Relaxed structures: R-3m RbYS2(11-20) on P63mc CdSe(11-20)

3 cells of RbYS2(11-20) on 3 of CdSe(11-20), with [1-100] along [0001]; the film is strained by +0.5% and −1.6% in the plane and +0.4% along its normal. The learned potential PET-MAD placed the film on the substrate, for up to three pairs of terminations. DFT then relaxed up to 6 Å on each side of the interface, with the rest of the substrate held and the rest of the film rigid, and the same atoms of each slab alone.

The interface (66 Cd, 27 Rb, 54 S, 66 Se and 27 Y atoms), relaxed in r2SCAN+rVV10:
240
Lattice="7.0487 0 0 0 22.4913 0 0 0 53.76" pbc="T T F"
Se 0.739 2.359 6.537
Se 4.264 5.131 6.537
Se 0.739 9.856 6.537
Se 4.264 12.628 6.537
Se 0.739 17.353 6.537
Se 4.264 20.125 6.537
Cd 3.142 2.926 7.233
Cd 6.669 4.565 7.232
Cd 3.142 10.423 7.233
Cd 6.669 12.062 7.232
Cd 3.142 17.92 7.233
Cd 6.669 19.559 7.232
Cd 7.027 1.241 8.778
Cd 3.5 6.252 8.777
Cd 7.027 8.738 8.778
Cd 3.5 13.749 8.777
Cd 7.027 16.235 8.778
Cd 3.5 21.246 8.777
Se 4.348 1.275 8.873
Se 0.823 6.218 8.872
Se 4.348 8.772 8.873
Se 0.823 13.715 8.872
Se 4.348 16.269 8.873
Se 0.823 21.212 8.872
Se 0.837 2.482 10.986
Se 4.361 5.013 10.987
Se 0.837 9.979 10.986
Se 4.361 12.511 10.987
Se 0.837 17.477 10.986
Se 4.361 20.008 10.987
Cd 3.493 2.511 11.052
Cd 7.017 4.984 11.053
Cd 3.493 10.008 11.052
Cd 7.017 12.481 11.053
Cd 3.493 17.506 11.052
Cd 7.017 19.978 11.053
Se 4.394 1.25 13.173
Cd 7.047 1.25 13.173
Se 0.87 6.248 13.173
Cd 3.523 6.248 13.173
Se 4.394 8.747 13.173
Cd 7.047 8.747 13.173
Se 0.87 13.745 13.173
Cd 3.523 13.745 13.173
Se 4.394 16.244 13.173
Cd 7.047 16.244 13.173
Se 0.87 21.242 13.173
Cd 3.523 21.242 13.173
Se 0.87 2.499 15.337
Cd 3.523 2.499 15.337
Se 4.394 4.998 15.337
Cd 7.047 4.998 15.337
Se 0.87 9.996 15.337
Cd 3.523 9.996 15.337
Se 4.394 12.495 15.337
Cd 7.047 12.495 15.337
Se 0.87 17.493 15.337
Cd 3.523 17.493 15.337
Se 4.394 19.992 15.337
Cd 7.047 19.992 15.337
Se 4.394 1.25 17.501
Cd 7.047 1.25 17.501
Se 0.87 6.248 17.501
Cd 3.523 6.248 17.501
Se 4.394 8.747 17.501
Cd 7.047 8.747 17.501
Se 0.87 13.745 17.501
Cd 3.523 13.745 17.501
Se 4.394 16.244 17.501
Cd 7.047 16.244 17.501
Se 0.87 21.242 17.501
Cd 3.523 21.242 17.501
Se 0.87 2.499 19.666
Cd 3.523 2.499 19.666
Se 4.394 4.998 19.666
Cd 7.047 4.998 19.666
Se 0.87 9.996 19.666
Cd 3.523 9.996 19.666
Se 4.394 12.495 19.666
Cd 7.047 12.495 19.666
Se 0.87 17.493 19.666
Cd 3.523 17.493 19.666
Se 4.394 19.992 19.666
Cd 7.047 19.992 19.666
Se 4.394 1.25 21.83
Cd 7.047 1.25 21.83
Se 0.87 6.248 21.83
Cd 3.523 6.248 21.83
Se 4.394 8.747 21.83
Cd 7.047 8.747 21.83
Se 0.87 13.745 21.83
Cd 3.523 13.745 21.83
Se 4.394 16.244 21.83
Cd 7.047 16.244 21.83
Se 0.87 21.242 21.83
Cd 3.523 21.242 21.83
Se 1.012 10.169 23.801
Se 4.233 4.86 23.903
Cd 6.874 4.991 23.911
Cd 3.641 10.18 23.877
Cd 3.342 2.371 23.994
Se 0.69 2.472 24.04
Se 4.591 12.626 24.023
Se 0.967 17.529 23.968
Cd 3.624 17.533 24.002
Cd 7.035 20.019 24.032
Se 4.36 20.067 24.052
Cd 0.224 12.682 24.202
Se 4.703 8.556 25.665
Cd 3.167 6.316 25.805
Cd 0.308 8.73 25.854
Cd 6.661 1.229 26.102
Se 4.805 16.26 26.078
Se 0.501 6.133 26.153
Cd 0.478 16.175 26.179
Cd 3.259 21.222 26.189
Se 4.003 1.29 26.325
Cd 3.781 13.834 26.251
Se 0.608 21.264 26.287
Se 1.188 13.654 26.476
Cd 4.049 10.436 27.275
Se 1.722 9.595 27.885
Cd 6.01 5.012 28.119
Se 3.469 5.308 28.12
Cd 2.809 2.804 28.197
Se 5.208 12.505 28.249
Cd 3.986 17.522 28.154
Se 0.12 2.62 28.325
Se 1.26 17.525 28.341
Cd 6.827 19.765 28.37
Se 4.169 20.164 28.4
Cd 0.718 11.702 28.936
Rb 5.223 0.298 30.122
Rb 7.003 15.109 30.147
Rb 2.561 7.588 30.396
S 2.271 12.855 30.637
S 4.737 17.34 30.63
Y 2.538 18.931 30.74
S 0.336 20.459 30.745
S 2.873 2.342 30.752
S 5.554 5.318 30.789
S 6.797 10.029 30.81
Y 4.657 11.546 30.932
Y 0.527 3.691 30.97
Y 4.007 3.913 32.632
Rb 3.539 15.155 32.596
S 1.332 17.432 32.622
Y 6.064 18.87 32.586
S 3.772 20.34 32.644
Rb 1.565 0.121 32.686
S 1.663 5.338 32.716
Rb 6.133 7.662 32.716
S 3.53 9.933 32.697
Y 1.183 11.399 32.669
S 5.924 12.978 32.721
S 6.266 2.316 32.761
Rb 4.948 0.106 34.668
S 2.679 2.452 34.7
S 5.033 5.346 34.741
Rb 2.583 7.64 34.727
S 2.489 12.851 34.708
Rb 0.186 15.179 34.672
S 4.897 17.435 34.679
Y 2.56 18.883 34.698
S 0.213 20.314 34.678
Y 0.32 3.873 34.766
S 0.13 9.955 34.754
Y 4.838 11.419 34.76
Rb 1.398 0.148 36.736
S 6.097 2.438 36.737
Y 3.747 3.895 36.735
S 1.398 5.355 36.735
Rb 6.097 7.645 36.736
S 3.747 9.935 36.737
Y 1.397 11.392 36.735
S 6.097 12.852 36.735
Rb 3.747 15.142 36.736
S 1.397 17.432 36.737
Y 6.097 18.889 36.735
S 3.747 20.349 36.735
Rb 4.922 0.148 38.768
S 2.572 2.438 38.769
Y 0.223 3.895 38.768
S 4.922 5.355 38.768
Rb 2.573 7.645 38.768
S 0.223 9.935 38.769
Y 4.922 11.392 38.768
S 2.573 12.852 38.768
Rb 0.223 15.142 38.768
S 4.922 17.432 38.769
Y 2.572 18.889 38.768
S 0.223 20.349 38.768
Rb 1.398 0.148 40.801
S 6.097 2.438 40.802
Y 3.747 3.895 40.8
S 1.398 5.355 40.801
Rb 6.097 7.645 40.801
S 3.747 9.935 40.802
Y 1.397 11.392 40.8
S 6.097 12.852 40.801
Rb 3.747 15.142 40.801
S 1.397 17.432 40.802
Y 6.097 18.889 40.8
S 3.747 20.349 40.801
Rb 4.926 0.147 42.8
S 2.563 2.462 42.848
Y 0.222 3.896 42.764
S 4.931 5.328 42.846
Rb 2.577 7.644 42.8
S 0.214 9.959 42.848
Y 4.921 11.393 42.764
S 2.581 12.825 42.846
Rb 0.227 15.141 42.8
S 4.913 17.456 42.848
Y 2.572 18.891 42.764
S 0.232 20.322 42.846
S 6.044 2.35 44.824
S 1.451 5.438 44.82
S 3.695 9.848 44.824
S 6.15 12.935 44.82
S 1.345 17.345 44.824
S 3.8 20.433 44.82
Rb 1.399 0.147 44.955
Y 3.747 3.896 45.012
Rb 6.098 7.644 44.955
Y 1.398 11.393 45.012
Rb 3.749 15.141 44.955
Y 6.097 18.89 45.012
Y 0.223 3.894 46.513
Y 4.922 11.392 46.513
Y 2.572 18.889 46.513
S 2.394 2.513 46.941
S 5.106 5.282 46.936
S 0.044 10.01 46.941
S 2.756 12.779 46.936
S 4.743 17.507 46.941
S 0.407 20.276 46.936
Rb 4.923 0.148 47.23
Rb 2.573 7.646 47.23
Rb 0.224 15.143 47.23

The strained slab of R-3m RbYS2(11-20) alone (27 Rb, 54 S and 27 Y atoms), relaxed in r2SCAN+rVV10:
108
Lattice="7.0487 0 0 0 22.4913 0 0 0 30.24" pbc="T T F"
Rb 4.901 0.138 6.656
Rb 2.551 7.635 6.656
Rb 0.202 15.132 6.656
S 2.378 2.505 6.952
S 5.089 5.271 6.957
S 0.029 10.002 6.952
S 2.739 12.768 6.957
S 4.728 17.499 6.952
S 0.39 20.265 6.956
Y 0.206 3.885 7.382
Y 4.905 11.382 7.382
Y 2.555 18.879 7.382
Rb 1.384 0.138 8.94
Y 3.731 3.886 8.884
Rb 6.083 7.635 8.94
Y 1.381 11.384 8.884
Rb 3.734 15.132 8.94
Y 6.081 18.881 8.884
S 6.03 2.341 9.072
S 1.432 5.428 9.076
S 3.68 9.838 9.072
S 6.131 12.925 9.076
S 1.331 17.336 9.072
S 3.782 20.422 9.076
S 2.548 2.452 11.043
S 4.913 5.319 11.045
S 0.198 9.949 11.043
S 2.563 12.816 11.045
S 4.897 17.446 11.043
S 0.213 20.313 11.045
Rb 4.908 0.137 11.095
Y 0.205 3.886 11.124
Rb 2.558 7.635 11.095
Y 4.904 11.383 11.124
Rb 0.209 15.132 11.095
Y 2.555 18.88 11.124
Rb 1.381 0.139 13.09
S 6.08 2.428 13.091
Y 3.73 3.885 13.09
S 1.381 5.346 13.09
Rb 6.08 7.636 13.09
S 3.73 9.925 13.091
Y 1.38 11.383 13.09
S 6.08 12.843 13.09
Rb 3.73 15.133 13.09
S 1.38 17.422 13.091
Y 6.08 18.88 13.09
S 3.73 20.34 13.09
Rb 4.905 0.139 15.122
S 2.555 2.428 15.123
Y 0.206 3.885 15.122
S 4.905 5.346 15.122
Rb 2.556 7.636 15.122
S 0.206 9.925 15.123
Y 4.905 11.383 15.122
S 2.556 12.843 15.122
Rb 0.206 15.133 15.122
S 4.905 17.422 15.123
Y 2.555 18.88 15.122
S 0.206 20.34 15.122
Rb 1.381 0.139 17.155
S 6.08 2.428 17.156
Y 3.73 3.885 17.155
S 1.381 5.346 17.155
Rb 6.08 7.636 17.155
S 3.73 9.925 17.156
Y 1.38 11.383 17.155
S 6.08 12.843 17.155
Rb 3.73 15.133 17.155
S 1.38 17.422 17.156
Y 6.08 18.88 17.155
S 3.73 20.34 17.155
Y 0.205 3.887 19.119
Y 4.904 11.384 19.119
Y 2.555 18.881 19.119
Rb 4.909 0.137 19.154
S 2.546 2.453 19.202
S 4.914 5.318 19.2
Rb 2.559 7.634 19.154
S 0.197 9.95 19.202
S 2.564 12.816 19.2
Rb 0.21 15.131 19.154
S 4.896 17.447 19.202
S 0.215 20.313 19.2
S 6.027 2.341 21.178
S 1.434 5.429 21.174
S 3.678 9.838 21.178
S 6.133 12.926 21.174
S 1.328 17.335 21.178
S 3.783 20.423 21.174
Rb 1.382 0.137 21.309
Rb 6.081 7.634 21.309
Rb 3.732 15.132 21.309
Y 3.73 3.886 21.366
Y 1.381 11.383 21.366
Y 6.08 18.88 21.366
Y 0.206 3.885 22.867
Y 4.905 11.382 22.867
Y 2.555 18.879 22.867
S 2.377 2.503 23.295
S 5.089 5.272 23.29
S 0.027 10.001 23.295
S 2.739 12.769 23.29
S 4.726 17.498 23.295
S 0.39 20.266 23.29
Rb 4.906 0.139 23.584
Rb 2.556 7.636 23.584
Rb 0.206 15.133 23.584
